Relaxed structures from a DFT study of P substituting for Al at the Σ7 (321)[-111] symmetric tilt grain boundary in CsCl-type NiAl

They can include metastable forms and reference structures, such as a clean host or a free molecule. Learned potentials proposed many of the starting structures, and made any amorphous part.

A periodic cell (Al101Ni102P), relaxed in r2SCAN with the first 30 atoms held:
204
Lattice="8.267 -6.1864 0 6.6136 6.1864 0 0 0 26.4882" pbc="T T T"
Ni 4.889 -1.065 0.619
Ni 9.85 -1.065 0.619
Al 2.415 -1.02 0.623
Al 7.375 -1.02 0.623
Al 12.336 -1.02 0.623
Ni 6.543 5.121 0.619
Al 7.396 -4.945 1.087
Al 4.09 1.241 1.087
Al 9.05 1.241 1.087
Ni 1.607 1.285 1.193
Ni 6.567 1.285 1.193
Ni 11.527 1.285 1.193
Al 2.444 1.019 24.663
Al 7.404 1.019 24.663
Al 12.364 1.019 24.663
Ni 3.351 -1.249 24.97
Al 5.839 -1.201 24.968
Ni 8.311 -1.249 24.97
Al 10.8 -1.201 24.968
Ni 13.272 -1.249 24.97
Al 7.493 4.985 24.968
Ni 8.145 -5.233 25.117
Ni 4.839 0.953 25.117
Ni 9.799 0.953 25.117
Ni 6.596 -3.211 26.038
Al 9.125 -3.242 26.006
Al 5.818 2.944 26.006
Al 10.779 2.944 26.006
Ni 3.29 2.975 26.038
Ni 8.25 2.975 26.038
Ni 6.429 -2.782 2.07
Ni 11.392 -2.783 2.072
Al 3.992 -2.744 2.136
Al 8.955 -2.745 2.139
Al 5.647 3.444 2.141
Ni 8.083 3.407 2.071
Al 0.766 -0.501 2.803
Ni 3.262 -0.469 2.776
Al 5.726 -0.501 2.795
Ni 8.222 -0.469 2.775
Al 10.686 -0.504 2.799
Ni 13.182 -0.469 2.78
Ni 8.142 -4.514 3.534
Ni 4.835 1.673 3.53
Ni 9.794 1.675 3.527
Al 2.366 1.672 3.562
Al 7.327 1.675 3.554
Al 12.287 1.673 3.556
Al 7.339 -2.287 4.317
Al 12.299 -2.288 4.326
Al 8.992 3.904 4.318
Ni 4.872 -2.29 4.356
Ni 9.831 -2.296 4.366
Ni 6.528 3.895 4.368
Ni 1.57 -0.079 5.089
Al 4.046 -0.077 5.096
Ni 6.53 -0.076 5.067
Al 9.007 -0.079 5.089
Ni 11.491 -0.078 5.076
Al 13.969 -0.08 5.101
Ni 6.52 -4.057 5.858
Al 8.998 -4.073 5.872
Ni 3.211 2.122 5.87
Al 5.69 2.119 5.863
Ni 8.177 2.132 5.852
Al 10.651 2.122 5.857
Ni 3.235 -1.858 6.608
Ni 8.191 -1.863 6.607
Al 5.708 -1.846 6.626
Al 10.67 -1.846 6.635
Ni 4.895 4.323 6.622
Al 7.366 4.341 6.65
Al 7.328 0.366 7.339
Ni 8.144 -5.846 7.418
Al 2.371 0.365 7.386
Ni 4.837 0.351 7.402
Ni 9.796 0.359 7.39
Al 12.289 0.361 7.351
Al 7.348 -3.625 8.148
Al 4.039 2.568 8.145
Al 8.995 2.573 8.139
Ni 4.867 -3.585 8.189
Ni 9.829 -3.577 8.205
Ni 6.511 2.598 8.198
Al 4.072 -1.393 8.944
Ni 6.596 -1.417 8.888
Al 9.026 -1.371 8.948
Ni 11.564 -1.415 8.901
Ni 8.257 4.775 8.942
Al 5.726 4.78 8.995
Al 5.667 0.718 9.625
Al 10.613 0.732 9.631
Ni 8.07 0.807 9.597
Ni 13.043 0.782 9.605
Al 8.967 -5.446 9.651
Ni 3.165 0.817 9.697
Ni 8.2 -3.131 10.409
Ni 9.851 3.021 10.398
Al 5.714 -3.024 10.482
Al 10.642 -2.979 10.472
Ni 4.84 2.927 10.463
Al 7.364 3.144 10.493
Al 2.509 -1.032 11.418
Al 7.434 -0.995 11.407
Al 12.438 -1.006 11.405
Al 7.383 -4.945 11.727
P 4.077 1.215 11.721
Al 9.025 1.206 11.722
Ni 1.669 1.278 11.729
Ni 6.527 1.28 11.734
Ni 11.52 1.271 11.72
Ni 10.042 -0.939 11.928
Ni 6.767 5.304 11.929
Ni 5.002 -0.803 12
Ni 3.349 3.134 12.726
Al 4.089 -2.922 12.751
Ni 6.591 -2.922 12.774
Al 9.036 -2.937 12.763
Ni 8.272 3.218 12.796
Al 5.779 3.315 12.767
Ni 4.985 1.108 13.787
Ni 8.345 -5.128 13.862
Al 2.536 1.004 13.875
Al 7.496 1.023 13.86
Al 12.46 1.032 13.857
Ni 9.985 1.059 13.858
Al 10.799 -1.264 14.318
Ni 8.312 -1.277 14.435
Al 5.821 -1.232 14.365
Al 7.487 4.941 14.361
Ni 3.34 -1.298 14.456
Ni 13.28 -1.266 14.458
Ni 6.796 -3.404 15.308
Ni 3.474 2.781 15.307
Ni 8.441 2.769 15.323
Al 9.225 -3.442 15.384
Al 5.91 2.744 15.376
Al 10.88 2.738 15.379
Ni 1.703 0.472 16.031
Al 4.198 0.507 16.025
Ni 6.657 0.48 16.006
Al 9.154 0.5 16.04
Ni 11.621 0.463 16.009
Al 14.115 0.51 16.045
Al 2.586 -1.676 16.806
Ni 5.077 -1.673 16.773
Al 7.547 -1.667 16.798
Ni 10.042 -1.672 16.768
Al 12.507 -1.675 16.801
Ni 6.73 4.513 16.776
Al 5.88 -3.897 17.559
Ni 8.345 -3.887 17.608
Al 2.575 2.292 17.562
Ni 5.039 2.293 17.605
Al 7.531 2.287 17.565
Ni 9.998 2.293 17.607
Al 0.905 0.084 18.339
Ni 3.385 0.087 18.309
Al 5.869 0.083 18.331
Ni 8.354 0.082 18.323
Al 10.83 0.081 18.332
Ni 13.303 0.083 18.316
Al 4.22 -2.111 19.104
Ni 6.696 -2.123 19.099
Al 9.181 -2.112 19.104
Ni 11.657 -2.124 19.104
Al 5.873 4.073 19.106
Ni 8.347 4.063 19.104
Al 7.504 -4.335 19.88
Ni 9.976 -4.315 19.853
Al 4.198 1.851 19.879
Ni 6.668 1.868 19.855
Al 9.158 1.852 19.881
Ni 11.629 1.869 19.85
Al 2.588 -0.353 20.59
Al 7.548 -0.354 20.592
Al 12.509 -0.353 20.592
Ni 5.081 -0.343 20.642
Ni 10.041 -0.344 20.642
Ni 6.735 5.842 20.645
Al 5.868 -2.561 21.39
Ni 8.349 -2.598 21.435
Al 10.828 -2.561 21.392
Ni 5.042 3.588 21.436
Al 7.521 3.626 21.392
Ni 10.003 3.589 21.434
Ni 6.614 -4.761 22.157
Al 9.135 -4.792 22.212
Ni 3.308 1.426 22.157
Al 5.827 1.393 22.213
Ni 8.267 1.426 22.156
Al 10.788 1.394 22.212
Ni 1.838 -0.783 22.843
Ni 6.798 -0.784 22.844
Ni 11.757 -0.783 22.842
Al 4.259 -0.729 22.876
Al 9.219 -0.728 22.877
Al 5.912 5.458 22.877
Al 7.481 -3.129 23.729
Ni 4.997 -3.029 23.657
Ni 9.956 -3.029 23.658
Al 4.174 3.058 23.729
Al 9.134 3.058 23.729
Ni 6.649 3.157 23.658

A periodic cell (Al101Ni102P), relaxed in r2SCAN with the first 30 atoms held:
204
Lattice="8.267 -6.1864 0 6.6136 6.1864 0 0 0 26.4882" pbc="T T T"
Ni 4.889 -1.065 0.619
Ni 9.85 -1.065 0.619
Al 2.415 -1.02 0.623
Al 7.375 -1.02 0.623
Al 12.336 -1.02 0.623
Ni 6.543 5.121 0.619
Al 7.396 -4.945 1.087
Al 4.09 1.241 1.087
Al 9.05 1.241 1.087
Ni 1.607 1.285 1.193
Ni 6.567 1.285 1.193
Ni 11.527 1.285 1.193
Al 2.444 1.019 24.663
Al 7.404 1.019 24.663
Al 12.364 1.019 24.663
Ni 3.351 -1.249 24.97
Al 5.839 -1.201 24.968
Ni 8.311 -1.249 24.97
Al 10.8 -1.201 24.968
Ni 13.272 -1.249 24.97
Al 7.493 4.985 24.968
Ni 8.145 -5.233 25.117
Ni 4.839 0.953 25.117
Ni 9.799 0.953 25.117
Ni 6.596 -3.211 26.038
Al 9.125 -3.242 26.006
Al 5.818 2.944 26.006
Al 10.779 2.944 26.006
Ni 3.29 2.975 26.038
Ni 8.25 2.975 26.038
Al 3.999 -2.752 2.138
Ni 6.434 -2.788 2.076
Al 8.958 -2.753 2.142
Ni 11.393 -2.787 2.072
Al 5.649 3.435 2.137
Ni 8.085 3.4 2.067
Al 0.768 -0.51 2.799
Ni 3.263 -0.478 2.773
Al 5.729 -0.514 2.798
Ni 8.224 -0.483 2.778
Al 10.69 -0.516 2.802
Ni 13.185 -0.484 2.784
Ni 8.148 -4.527 3.538
Ni 4.84 1.661 3.527
Ni 9.799 1.659 3.524
Al 2.372 1.659 3.559
Al 7.332 1.658 3.551
Al 12.294 1.655 3.562
Al 7.349 -2.309 4.328
Al 12.309 -2.308 4.328
Al 9 3.882 4.314
Ni 4.881 -2.314 4.362
Ni 9.849 -2.319 4.368
Ni 6.539 3.875 4.354
Ni 1.581 -0.103 5.078
Al 4.054 -0.101 5.084
Ni 6.541 -0.103 5.074
Al 9.015 -0.108 5.088
Ni 11.503 -0.114 5.085
Al 13.979 -0.104 5.107
Ni 8.183 2.102 5.848
Al 10.659 2.085 5.846
Ni 6.532 -4.09 5.875
Al 9.006 -4.098 5.87
Ni 3.225 2.1 5.867
Al 5.701 2.098 5.854
Ni 3.25 -1.894 6.598
Al 5.726 -1.874 6.633
Ni 8.206 -1.887 6.623
Ni 4.897 4.292 6.627
Al 7.372 4.313 6.627
Al 10.683 -1.883 6.66
Ni 8.162 -5.871 7.431
Al 2.383 0.325 7.369
Ni 4.85 0.329 7.366
Al 7.339 0.33 7.354
Ni 9.803 0.317 7.377
Al 12.301 0.31 7.368
Ni 4.878 -3.64 8.148
Al 9.009 2.526 8.141
Al 7.367 -3.658 8.165
Ni 9.833 -3.642 8.192
Al 4.046 2.527 8.164
Ni 6.532 2.578 8.177
Al 4.094 -1.443 8.923
Ni 6.588 -1.449 8.93
Ni 8.247 4.719 8.888
Ni 11.564 -1.463 8.988
Al 9.058 -1.431 8.967
Al 5.747 4.757 8.994
Al 5.665 0.737 9.594
Ni 8.097 0.736 9.622
Al 10.625 0.728 9.608
Ni 13.064 0.727 9.627
Al 8.995 -5.488 9.702
Ni 3.15 0.69 9.661
Al 5.761 -3.185 10.425
Ni 8.253 -3.173 10.442
Ni 4.914 2.996 10.445
Ni 9.889 3.005 10.41
Al 10.715 -3.197 10.463
Al 7.388 3.067 10.48
Al 2.441 -1.066 11.329
Ni 4.979 -1.036 11.284
Al 7.418 -1.032 11.382
Ni 9.984 -1.02 11.389
Al 12.425 -1.046 11.474
Ni 6.515 1.195 11.739
Ni 11.484 1.211 11.745
Al 7.382 -4.991 11.762
Al 4.083 1.132 11.779
Al 9.025 1.173 11.751
Ni 6.691 5.203 11.842
Ni 1.635 1.215 11.902
Al 4.108 -2.857 12.721
Al 9.022 -2.829 12.736
Ni 11.527 -2.989 12.798
Ni 6.593 -2.934 12.761
Al 5.739 3.219 12.763
Ni 8.295 3.233 12.783
Ni 8.367 -5.07 13.889
P 2.591 1.102 13.921
Ni 4.962 1.109 13.931
Al 7.468 1.088 13.888
Al 12.45 1.089 13.877
Ni 9.962 1.171 13.888
Al 5.803 -1.186 14.296
Al 10.751 -1.164 14.272
Al 7.439 4.95 14.292
Ni 13.237 -1.246 14.38
Ni 3.321 -1.103 14.415
Ni 8.275 -1.223 14.467
Ni 6.766 -3.344 15.304
Ni 3.402 2.755 15.29
Ni 8.416 2.857 15.324
Al 9.187 -3.358 15.374
Al 5.883 2.803 15.397
Al 10.854 2.847 15.36
Ni 1.707 0.538 15.904
Ni 6.623 0.515 16.034
Ni 11.584 0.531 16.006
Al 9.122 0.564 16.041
Al 14.088 0.554 16.028
Al 4.193 0.543 16.111
Ni 6.72 4.579 16.745
Al 2.566 -1.605 16.8
Ni 5.063 -1.625 16.791
Al 7.518 -1.62 16.815
Ni 10.014 -1.616 16.764
Al 12.475 -1.631 16.76
Al 5.858 -3.853 17.553
Ni 8.319 -3.833 17.602
Al 2.541 2.34 17.566
Ni 5.004 2.344 17.611
Al 7.509 2.345 17.563
Ni 9.981 2.358 17.593
Al 0.893 0.133 18.305
Ni 3.364 0.129 18.342
Ni 8.332 0.133 18.317
Al 10.812 0.128 18.326
Ni 13.29 0.119 18.293
Al 5.856 0.127 18.356
Al 4.207 -2.073 19.11
Ni 6.683 -2.091 19.114
Al 9.169 -2.07 19.102
Ni 11.65 -2.081 19.09
Al 5.863 4.117 19.09
Ni 8.339 4.114 19.1
Ni 9.963 -4.286 19.843
Ni 11.618 1.905 19.846
Al 7.494 -4.307 19.87
Al 4.189 1.891 19.885
Ni 6.664 1.91 19.857
Al 9.149 1.893 19.874
Al 2.575 -0.321 20.599
Al 7.541 -0.321 20.593
Ni 10.033 -0.31 20.639
Al 12.499 -0.323 20.583
Ni 6.723 5.871 20.637
Ni 5.073 -0.315 20.654
Ni 8.343 -2.575 21.43
Al 5.861 -2.536 21.395
Al 10.822 -2.533 21.384
Ni 5.04 3.619 21.437
Ni 9.997 3.616 21.441
Al 7.516 3.656 21.391
Ni 6.609 -4.74 22.148
Al 9.13 -4.771 22.204
Al 5.824 1.417 22.21
Ni 8.263 1.45 22.152
Al 10.784 1.414 22.207
Ni 3.301 1.451 22.153
Ni 1.833 -0.762 22.848
Ni 6.794 -0.763 22.845
Ni 11.755 -0.763 22.841
Al 4.256 -0.703 22.886
Al 9.216 -0.708 22.878
Al 5.91 5.482 22.88
Al 7.479 -3.121 23.727
Ni 4.993 -3.022 23.657
Ni 9.954 -3.019 23.653
Al 4.171 3.067 23.729
Al 9.131 3.065 23.73
Ni 6.648 3.168 23.656

A periodic cell (Al101Ni102P), relaxed in r2SCAN with the first 30 atoms held:
204
Lattice="8.267 -6.1864 0 6.6136 6.1864 0 0 0 26.4882" pbc="T T T"
Ni 4.889 -1.065 0.619
Ni 9.85 -1.065 0.619
Al 2.415 -1.02 0.623
Al 7.375 -1.02 0.623
Al 12.336 -1.02 0.623
Ni 6.543 5.121 0.619
Al 7.396 -4.945 1.087
Al 4.09 1.241 1.087
Al 9.05 1.241 1.087
Ni 1.607 1.285 1.193
Ni 6.567 1.285 1.193
Ni 11.527 1.285 1.193
Al 2.444 1.019 24.663
Al 7.404 1.019 24.663
Al 12.364 1.019 24.663
Ni 3.351 -1.249 24.97
Al 5.839 -1.201 24.968
Ni 8.311 -1.249 24.97
Al 10.8 -1.201 24.968
Ni 13.272 -1.249 24.97
Al 7.493 4.985 24.968
Ni 8.145 -5.233 25.117
Ni 4.839 0.953 25.117
Ni 9.799 0.953 25.117
Ni 6.596 -3.211 26.038
Al 9.125 -3.242 26.006
Al 5.818 2.944 26.006
Al 10.779 2.944 26.006
Ni 3.29 2.975 26.038
Ni 8.25 2.975 26.038
Ni 6.431 -2.781 2.071
Ni 11.389 -2.781 2.071
Al 3.994 -2.742 2.14
Al 8.953 -2.743 2.138
Al 5.646 3.443 2.137
Ni 8.083 3.406 2.071
Al 0.764 -0.5 2.797
Ni 3.261 -0.466 2.777
Al 5.724 -0.5 2.799
Ni 8.22 -0.467 2.774
Al 10.684 -0.499 2.797
Ni 13.18 -0.466 2.776
Ni 8.14 -4.51 3.529
Ni 4.833 1.676 3.531
Ni 9.791 1.677 3.531
Al 2.365 1.676 3.559
Al 7.324 1.675 3.556
Al 12.285 1.677 3.558
Al 7.336 -2.283 4.321
Al 12.298 -2.282 4.32
Al 8.991 3.905 4.32
Ni 4.87 -2.286 4.367
Ni 9.831 -2.29 4.361
Ni 6.524 3.895 4.36
Ni 1.564 -0.074 5.071
Al 4.045 -0.073 5.099
Ni 6.527 -0.076 5.078
Al 9.003 -0.077 5.091
Ni 11.484 -0.076 5.073
Al 13.961 -0.077 5.091
Ni 6.516 -4.051 5.862
Al 8.993 -4.064 5.862
Ni 3.212 2.138 5.863
Al 5.686 2.12 5.865
Ni 8.172 2.127 5.854
Al 10.648 2.123 5.861
Ni 3.236 -1.859 6.617
Ni 8.197 -1.855 6.612
Al 5.709 -1.834 6.642
Al 10.669 -1.84 6.635
Ni 4.885 4.323 6.616
Al 7.358 4.343 6.628
Al 2.358 0.371 7.34
Al 12.277 0.365 7.345
Ni 8.126 -5.834 7.396
Ni 4.825 0.364 7.419
Al 7.318 0.366 7.358
Ni 9.787 0.352 7.395
Al 7.349 -3.603 8.146
Al 9 2.568 8.14
Ni 4.868 -3.574 8.192
Ni 9.831 -3.564 8.19
Al 4.043 2.576 8.173
Ni 6.515 2.607 8.191
Ni 6.6 -1.408 8.925
Ni 11.553 -1.412 8.91
Ni 8.254 4.774 8.885
Al 4.079 -1.378 8.976
Al 9.033 -1.379 8.977
Al 5.722 4.803 8.96
Al 8.949 -5.435 9.61
Ni 3.092 0.79 9.589
Ni 8.065 0.805 9.614
Al 10.603 0.75 9.633
Ni 13.027 0.818 9.587
Al 5.651 0.745 9.66
Ni 8.211 -3.154 10.426
Ni 9.861 3.044 10.41
Al 7.397 3.145 10.447
Al 5.726 -3.032 10.498
Al 10.682 -3.047 10.499
Ni 4.925 3.071 10.505
Al 2.436 -1.029 11.417
Al 7.457 -0.993 11.437
Al 12.368 -0.96 11.355
Al 7.376 -5.002 11.723
Ni 1.572 1.227 11.72
Al 4.021 1.16 11.708
Al 9.029 1.224 11.732
Ni 11.51 1.285 11.731
Ni 6.52 1.353 11.784
Ni 5.064 -0.944 11.921
Ni 10.019 -0.936 11.978
Ni 6.626 5.144 12.077
P 5.703 3.241 12.683
Ni 6.609 -2.977 12.802
Al 9.062 -2.961 12.77
Ni 11.704 -2.955 12.791
Al 4.036 -2.933 12.771
Ni 8.164 3.202 12.816
Ni 5.029 1.12 13.847
Ni 8.338 -5.127 13.867
Al 2.54 1.03 13.869
Al 7.536 0.959 13.877
Ni 10.002 1.041 13.872
Al 12.467 0.993 13.861
Ni 13.309 -1.381 14.3
Al 5.824 -1.241 14.34
Ni 8.314 -1.314 14.439
Al 10.799 -1.27 14.367
Al 7.528 4.961 14.42
Ni 3.357 -1.289 14.463
Ni 6.79 -3.432 15.325
Al 5.947 2.745 15.349
Ni 3.481 2.758 15.344
Ni 8.452 2.752 15.336
Al 9.222 -3.453 15.397
Al 10.891 2.735 15.384
Ni 1.719 0.48 16.038
Al 4.208 0.498 16.035
Ni 6.666 0.474 16.015
Ni 11.628 0.474 16.029
Al 14.119 0.479 16.034
Al 9.167 0.486 16.053
Al 2.597 -1.679 16.81
Ni 5.089 -1.676 16.771
Al 7.552 -1.682 16.802
Ni 10.053 -1.682 16.782
Al 12.523 -1.677 16.774
Ni 6.741 4.493 16.777
Al 5.883 -3.903 17.57
Ni 8.347 -3.903 17.616
Al 2.578 2.286 17.579
Ni 5.048 2.295 17.598
Al 7.537 2.277 17.573
Ni 9.995 2.296 17.611
Al 0.911 0.072 18.34
Ni 3.392 0.081 18.317
Al 5.872 0.078 18.334
Ni 8.35 0.072 18.321
Al 10.832 0.078 18.339
Ni 13.307 0.071 18.305
Al 4.227 -2.116 19.107
Ni 6.702 -2.129 19.105
Al 9.186 -2.119 19.109
Ni 11.664 -2.126 19.099
Al 5.878 4.068 19.105
Ni 8.356 4.053 19.108
Al 7.505 -4.345 19.883
Ni 9.977 -4.324 19.86
Al 4.202 1.848 19.879
Al 9.161 1.843 19.886
Ni 6.672 1.862 19.858
Ni 11.63 1.864 19.856
Al 2.593 -0.358 20.593
Al 7.552 -0.359 20.594
Al 12.513 -0.357 20.591
Ni 5.085 -0.345 20.643
Ni 10.047 -0.349 20.647
Ni 6.74 5.835 20.645
Al 5.87 -2.565 21.392
Ni 8.352 -2.604 21.436
Al 10.832 -2.565 21.391
Ni 5.045 3.585 21.433
Al 7.524 3.619 21.394
Ni 10.005 3.584 21.436
Ni 6.615 -4.764 22.162
Al 9.135 -4.797 22.216
Ni 3.309 1.423 22.157
Al 5.828 1.39 22.216
Ni 8.268 1.421 22.164
Al 10.789 1.391 22.215
Ni 1.839 -0.787 22.843
Ni 6.799 -0.787 22.843
Ni 11.759 -0.786 22.842
Al 4.26 -0.732 22.876
Al 9.221 -0.734 22.877
Al 5.913 5.453 22.877
Al 7.482 -3.13 23.73
Ni 4.998 -3.03 23.658
Ni 9.957 -3.031 23.658
Al 4.175 3.057 23.729
Al 9.136 3.057 23.73
Ni 6.65 3.156 23.659

A periodic cell (Al101Ni102P), relaxed in r2SCAN with the first 30 atoms held:
204
Lattice="8.267 -6.1864 0 6.6136 6.1864 0 0 0 26.4882" pbc="T T T"
Ni 4.889 -1.065 0.619
Ni 9.85 -1.065 0.619
Al 2.415 -1.02 0.623
Al 7.375 -1.02 0.623
Al 12.336 -1.02 0.623
Ni 6.543 5.121 0.619
Al 7.396 -4.945 1.087
Al 4.09 1.241 1.087
Al 9.05 1.241 1.087
Ni 1.607 1.285 1.193
Ni 6.567 1.285 1.193
Ni 11.527 1.285 1.193
Al 2.444 1.019 24.663
Al 7.404 1.019 24.663
Al 12.364 1.019 24.663
Ni 3.351 -1.249 24.97
Al 5.839 -1.201 24.968
Ni 8.311 -1.249 24.97
Al 10.8 -1.201 24.968
Ni 13.272 -1.249 24.97
Al 7.493 4.985 24.968
Ni 8.145 -5.233 25.117
Ni 4.839 0.953 25.117
Ni 9.799 0.953 25.117
Ni 6.596 -3.211 26.038
Al 9.125 -3.242 26.006
Al 5.818 2.944 26.006
Al 10.779 2.944 26.006
Ni 3.29 2.975 26.038
Ni 8.25 2.975 26.038
Ni 6.435 -2.782 2.072
Ni 11.394 -2.781 2.071
Al 3.999 -2.745 2.139
Al 8.959 -2.744 2.139
Al 5.652 3.442 2.138
Ni 8.088 3.405 2.071
Al 0.77 -0.502 2.797
Ni 3.266 -0.47 2.775
Al 5.73 -0.503 2.798
Ni 8.226 -0.47 2.777
Al 10.691 -0.502 2.799
Ni 13.186 -0.469 2.776
Ni 8.149 -4.513 3.528
Ni 4.841 1.674 3.528
Ni 9.803 1.673 3.529
Al 2.374 1.673 3.555
Al 7.334 1.673 3.557
Al 12.294 1.673 3.559
Al 7.349 -2.288 4.322
Al 12.309 -2.287 4.318
Al 9.002 3.899 4.319
Ni 4.882 -2.295 4.364
Ni 9.843 -2.294 4.364
Ni 6.537 3.893 4.36
Ni 1.579 -0.081 5.07
Al 4.057 -0.08 5.091
Ni 6.54 -0.081 5.074
Al 9.017 -0.081 5.094
Ni 11.501 -0.081 5.077
Al 13.978 -0.079 5.093
Ni 6.533 -4.059 5.864
Al 9.009 -4.071 5.86
Ni 3.227 2.129 5.857
Al 5.704 2.116 5.862
Ni 8.187 2.127 5.86
Al 10.664 2.114 5.864
Ni 3.253 -1.866 6.608
Ni 8.216 -1.867 6.615
Al 5.727 -1.848 6.636
Al 10.687 -1.847 6.639
Ni 4.906 4.323 6.605
Al 7.378 4.339 6.632
Al 2.378 0.359 7.343
Al 7.339 0.359 7.349
Ni 8.155 -5.837 7.405
Ni 4.845 0.347 7.397
Ni 9.807 0.346 7.403
Al 12.301 0.36 7.354
Al 4.059 2.567 8.141
Al 9.02 2.565 8.148
Ni 4.889 -3.581 8.195
Al 7.368 -3.622 8.156
Ni 9.843 -3.584 8.186
Ni 6.539 2.607 8.197
Ni 6.622 -1.423 8.907
Ni 11.581 -1.415 8.921
Ni 8.278 4.765 8.899
Al 4.101 -1.389 8.966
Al 9.063 -1.388 8.976
Al 5.75 4.797 8.957
Al 8.975 -5.455 9.643
Al 5.674 0.732 9.628
Al 10.632 0.742 9.635
Ni 3.129 0.79 9.592
Ni 8.095 0.791 9.598
Ni 13.058 0.788 9.613
Ni 8.243 -3.145 10.426
Ni 4.93 3.025 10.403
Ni 9.889 3.038 10.414
Al 5.754 -3.051 10.494
Al 10.72 -3.058 10.47
Al 7.405 3.158 10.499
Al 2.522 -1.007 11.408
Al 7.476 -1.01 11.403
Al 12.472 -1.012 11.425
Al 7.409 -4.97 11.75
Al 4.099 1.206 11.713
Al 9.048 1.212 11.726
Ni 11.539 1.246 11.734
Ni 1.623 1.276 11.73
Ni 6.582 1.258 11.726
Ni 10.043 -0.962 11.818
Ni 5.094 -0.941 11.917
Ni 6.767 5.274 11.999
Ni 6.654 -2.954 12.8
Ni 11.619 -2.963 12.76
Al 4.115 -2.938 12.761
Al 9.102 -2.929 12.789
Al 5.777 3.246 12.758
Ni 8.299 3.224 12.811
Al 2.562 0.991 13.833
Ni 8.367 -5.019 13.928
Al 7.503 1.007 13.873
Ni 5.029 1.062 13.867
Ni 9.987 1.094 13.87
Al 12.475 1.063 13.882
Al 10.815 -1.191 14.247
Ni 3.352 -1.292 14.446
Ni 13.26 -1.288 14.423
Al 5.836 -1.245 14.355
Al 7.477 4.952 14.376
Ni 8.336 -1.333 14.5
Ni 6.88 -3.391 15.333
Ni 3.356 2.775 15.314
Ni 8.425 2.78 15.33
P 9.188 -3.455 15.425
Al 5.859 2.75 15.385
Al 10.88 2.753 15.39
Ni 11.584 0.45 16.009
Al 4.17 0.514 16.046
Ni 6.632 0.501 16.031
Al 9.135 0.508 16.048
Al 14.058 0.458 16.048
Ni 1.656 0.571 16.001
Ni 9.977 -1.747 16.657
Ni 5.04 -1.661 16.786
Al 12.466 -1.689 16.795
Al 2.554 -1.644 16.794
Al 7.488 -1.625 16.838
Ni 6.705 4.512 16.776
Ni 8.357 -3.862 17.497
Al 5.866 -3.898 17.558
Al 2.57 2.292 17.604
Ni 5.013 2.303 17.621
Al 7.513 2.302 17.569
Ni 9.986 2.299 17.605
Al 0.882 0.096 18.33
Ni 3.369 0.09 18.329
Al 5.843 0.095 18.348
Ni 8.322 0.104 18.328
Al 10.796 0.062 18.314
Ni 13.266 0.074 18.308
Al 4.202 -2.111 19.108
Ni 6.678 -2.12 19.105
Al 9.165 -2.112 19.09
Ni 11.648 -2.126 19.12
Al 5.86 4.08 19.109
Ni 8.334 4.079 19.096
Al 7.5 -4.331 19.849
Ni 11.621 1.865 19.841
Ni 9.968 -4.312 19.862
Al 4.189 1.853 19.898
Ni 6.658 1.876 19.866
Al 9.149 1.859 19.879
Al 7.538 -0.352 20.594
Al 2.575 -0.349 20.596
Ni 10.031 -0.347 20.63
Al 12.497 -0.349 20.59
Ni 6.722 5.854 20.641
Ni 5.071 -0.345 20.651
Al 5.86 -2.565 21.388
Ni 8.34 -2.601 21.425
Al 10.819 -2.56 21.397
Ni 5.04 3.59 21.443
Al 7.516 3.633 21.391
Ni 9.995 3.59 21.435
Ni 6.611 -4.759 22.147
Al 9.129 -4.789 22.21
Ni 3.303 1.425 22.17
Al 5.821 1.393 22.222
Ni 8.26 1.428 22.157
Al 10.783 1.393 22.205
Ni 1.833 -0.781 22.847
Ni 6.792 -0.786 22.842
Ni 11.753 -0.781 22.842
Al 4.254 -0.732 22.879
Al 9.214 -0.731 22.872
Al 5.909 5.464 22.878
Al 7.478 -3.129 23.726
Ni 4.994 -3.031 23.655
Ni 9.952 -3.03 23.66
Al 4.171 3.06 23.732
Al 9.132 3.058 23.729
Ni 6.647 3.161 23.656
